Relaxed surfaces of Rb4HfO4 (P-1)

Miller indices refer to the conventional cell with roughly a = 6.8 Å, b = 6.8 Å, c = 10.2 Å, alpha = 71.8°, beta = 80.9°, gamma = 67.3°. A slab's termination, or an adsorbate's site, needn't be the most stable one. Unless it was free, the lattice is the bulk crystal's, which may come from another functional.

A (101) slab (4 Hf, 16 O and 16 Rb atoms), relaxed in r2SCAN:
36
Lattice="6.8207 0 0 0.4704 11.1424 0 0 0 25.666" pbc="T T F"
Rb 4.02 4.104 7.975
Rb 2.38 10.283 8.287
O 2.657 1.861 8.662
Rb 5.067 0.631 8.886
Rb 0.335 5.9 8.879
O 2.973 6.409 8.886
O 6.536 3.238 9.33
O 4.416 9.256 9.661
Hf 1.252 2.186 9.992
Hf 3.82 7.48 10.284
O 0.556 0.399 10.406
O 5.415 6.569 10.988
Rb 6.834 9.097 11.285
Rb 4.698 3.87 11.383
O 2.027 2.893 11.649
O 2.585 7.782 11.79
Rb 3.465 10.699 11.931
Rb 0.929 5.398 12.359
Rb 6.837 1.183 13.307
Rb 4.772 7.024 13.735
O 5.651 9.941 13.876
O 5.74 3.687 14.017
Rb 3.069 2.711 14.283
Rb 1.403 8.626 14.381
O 2.352 0.012 14.678
O 0.39 6.181 15.26
Hf 4.417 10.243 15.382
Hf 6.515 4.395 15.674
O 3.821 8.467 16.005
O 1.231 3.343 16.336
O 4.794 0.171 16.78
Rb 0.611 0.681 16.787
Rb 2.699 5.949 16.78
O 5.109 4.72 17.004
Rb 5.857 7.44 17.379
Rb 3.746 2.477 17.69

A (10-1) slab (6 Hf, 24 O and 24 Rb atoms), relaxed in r2SCAN:
54
Lattice="6.8207 0 0 -0.8917 11.8502 0 0 0 30.3854" pbc="T T F"
Rb 0.44 7.774 8.125
Rb 1.678 2.228 8.227
O 1.322 5.041 8.462
O -0.195 10.464 8.795
Rb 5.578 0.437 8.937
Rb 3.564 6.356 9.256
O 2.431 9.025 9.78
O 3.093 0.533 9.93
Hf 1.299 10.621 10.022
O -0.18 2.94 10.231
Hf 0.519 4.794 10.208
O 6.036 6.243 10.54
Rb 5.023 9.01 10.906
Rb 3.977 2.919 11.164
O 2.04 5.031 11.438
O 0.528 10.477 11.815
Rb 1.495 7.758 12.204
Rb 0.942 1.411 12.3
Rb 4.515 5.87 13.031
Rb 3.031 11.335 13.146
O 4.007 8.655 13.533
O 3.396 2.243 13.808
Rb 1.567 4.358 14.118
Rb -0.501 10.096 14.358
O 6.158 0.959 14.721
Hf 4.909 2.446 15.042
O 5.747 4.217 14.952
Hf 3.279 8.474 15.343
O 2.441 6.702 15.433
O 2.03 9.961 15.665
Rb 1.868 0.823 16.028
Rb -0.2 6.562 16.267
O 4.792 8.677 16.577
O 4.181 2.265 16.852
Rb 4.265 11.435 17.239
Rb 3.672 5.05 17.355
Rb 0.425 9.509 18.085
Rb -0.128 3.162 18.181
O 0.839 0.443 18.57
O 6.148 5.888 18.947
Rb 4.21 8 19.222
Rb 3.165 1.91 19.479
O 2.152 4.676 19.846
Hf 0.848 6.125 20.178
O 1.547 7.979 20.154
Hf 0.068 0.299 20.363
O 5.094 10.386 20.456
O 5.757 1.894 20.606
Rb 4.624 4.564 21.13
Rb 2.61 10.483 21.448
O 1.562 0.455 21.591
O 0.045 5.878 21.923
Rb -0.311 8.691 22.159
Rb 0.927 3.145 22.261

A (110) slab (4 Hf, 16 O and 16 Rb atoms), relaxed in r2SCAN with the first 16 atoms held:
36
Lattice="7.4703 0 0 1.2079 10.0997 0 0 0 26.8016" pbc="T T F"
Rb 0.353 1.199 11.6
O 3.566 9.19 11.552
O 3.54 1.988 11.775
O 6.735 9.462 11.762
Rb 1.414 7.529 12.237
O 7.221 4.99 12.27
Rb 5.135 6.952 12.42
Rb 5.474 3.133 13.408
Rb 1.999 3.723 13.393
Rb 3.545 10.004 14.382
O 0.251 1.867 14.532
Rb 7.267 9.427 14.565
O 3.933 4.868 15.026
O 1.946 7.494 15.04
Rb 7.12 5.657 15.201
O 5.114 7.766 15.25
Rb 5.8 2.124 8.144
Rb 7.11 8.204 9.03
O 4.134 0.24 9.102
Rb 3.555 7.574 9.155
O 7.61 3.143 9.682
Rb 2.985 3.715 9.665
O 5.581 5.779 9.652
O 1.3 6.098 9.803
Hf 7.25 4.958 10.311
Hf 3.895 0.213 11.047
Hf 3.577 6.644 15.754
Hf 7.693 1.898 16.49
O 6.173 0.758 16.998
O 1.891 1.078 17.15
Rb 4.488 3.142 17.136
O 7.333 3.713 17.12
Rb 5.126 9.382 17.647
O 3.339 6.617 17.699
Rb 1.571 8.752 17.772
Rb 1.673 4.732 18.658

A (31-2) slab (12 Hf, 48 O and 48 Rb atoms), relaxed in r2SCAN with the first 60 atoms held:
108
Lattice="11.8837 0 0 4.9603 18.1361 0 0 0 29.7292" pbc="T T F"
O 0.994 2.568 12.021
Hf 2.568 3.753 12.021
Hf 8.73 4.952 11.992
O 10.304 6.136 11.992
Rb 5.794 11.937 12.045
Rb 10.465 14.903 11.968
Rb 13.08 7.068 12.097
Rb 4.227 0.026 12.172
O 4.273 2.804 12.215
Rb 12.099 10.847 12.252
O 6.926 16.494 12.325
O 13.314 15.349 12.363
O 8.82 3.817 13.594
O 2.433 4.962 13.555
Rb 6.559 2.149 13.746
Rb 3.647 9.464 13.666
O 11.474 17.508 13.704
Rb 14.55 13.244 13.821
Rb 9.953 8.374 13.873
O 5.443 14.175 13.927
Hf 7.017 15.36 13.926
Hf 13.178 16.559 13.898
O 14.752 17.743 13.897
Rb 0.684 0.539 14.002
Rb 5.282 5.408 13.95
Rb 8.675 11.633 14.078
O 8.721 14.411 14.12
Rb 11.587 4.318 14.157
O 6.414 9.965 14.23
O 12.802 8.82 14.268
O 13.269 15.424 15.499
O 6.881 16.569 15.461
Rb 3.135 2.935 15.572
O 10.962 10.979 15.609
Rb 2.155 6.714 15.727
Rb 11.008 13.756 15.652
Rb 9.441 1.845 15.779
O 4.931 7.646 15.832
Hf 6.505 8.83 15.832
Hf 12.666 10.03 15.803
O 14.24 11.214 15.803
Rb 5.133 12.145 15.908
Rb 9.73 17.015 15.856
Rb 8.164 5.104 15.983
O 8.21 7.881 16.026
O 5.903 3.436 16.136
Rb 16.036 15.925 16.063
O 12.29 2.291 16.174
O 12.757 8.895 17.405
O 6.369 10.04 17.366
O 10.45 4.449 17.515
Rb 7.584 14.542 17.477
Rb 1.643 0.185 17.632
Rb 10.496 7.227 17.557
O 4.419 1.117 17.738
Hf 5.993 2.301 17.737
Hf 12.155 3.5 17.709
O 1.845 4.685 17.708
Rb 13.889 13.452 17.684
Rb 9.218 10.486 17.761
Rb 12.078 10.961 8.02
Rb 6.29 10.879 8.323
O 9.363 10.42 8.635
O 14.75 11.627 8.608
Rb 3.451 7.106 9.295
Rb 11.626 4.196 9.976
Rb 10.406 8.232 9.994
Rb 7.319 15.114 9.959
O 13.396 9.154 10.087
Hf 3.033 10.432 10.113
O 7.577 12.598 10.129
Rb 13.471 13.655 10.108
Rb 5.869 3.991 10.249
O 4.75 9.468 10.155
Hf 9.27 11.573 10.179
O 10.886 12.698 10.278
O 2.499 4.897 10.433
O 8.858 3.699 10.514
Rb 6.936 8.594 11.699
O 9.342 10.317 11.696
O 14.789 11.56 11.714
Rb 9.962 1.659 11.937
O 7.001 5.864 11.878
Rb 16.025 15.984 11.996
Rb 3.658 9.406 17.733
Rb 4.761 5.594 17.792
O 7.722 1.389 17.851
O 4.894 13.829 18.015
O 10.341 15.072 18.033
Rb 12.747 16.795 18.031
O 5.865 3.554 19.216
O 12.223 2.356 19.296
Rb 8.854 3.262 19.48
O 8.797 12.691 19.451
Hf 10.413 13.816 19.55
Rb 6.212 11.734 19.621
O 12.106 12.791 19.6
Hf 4.766 14.957 19.617
O 14.933 15.921 19.574
O 6.287 16.235 19.642
Rb 9.277 17.157 19.735
Rb 3.096 3.057 19.753
Rb 12.364 10.275 19.77
Rb 11.272 0.147 20.434
O 4.933 13.762 21.121
O 10.32 14.969 21.094
Rb 13.393 14.51 21.406
Rb 7.606 14.428 21.709
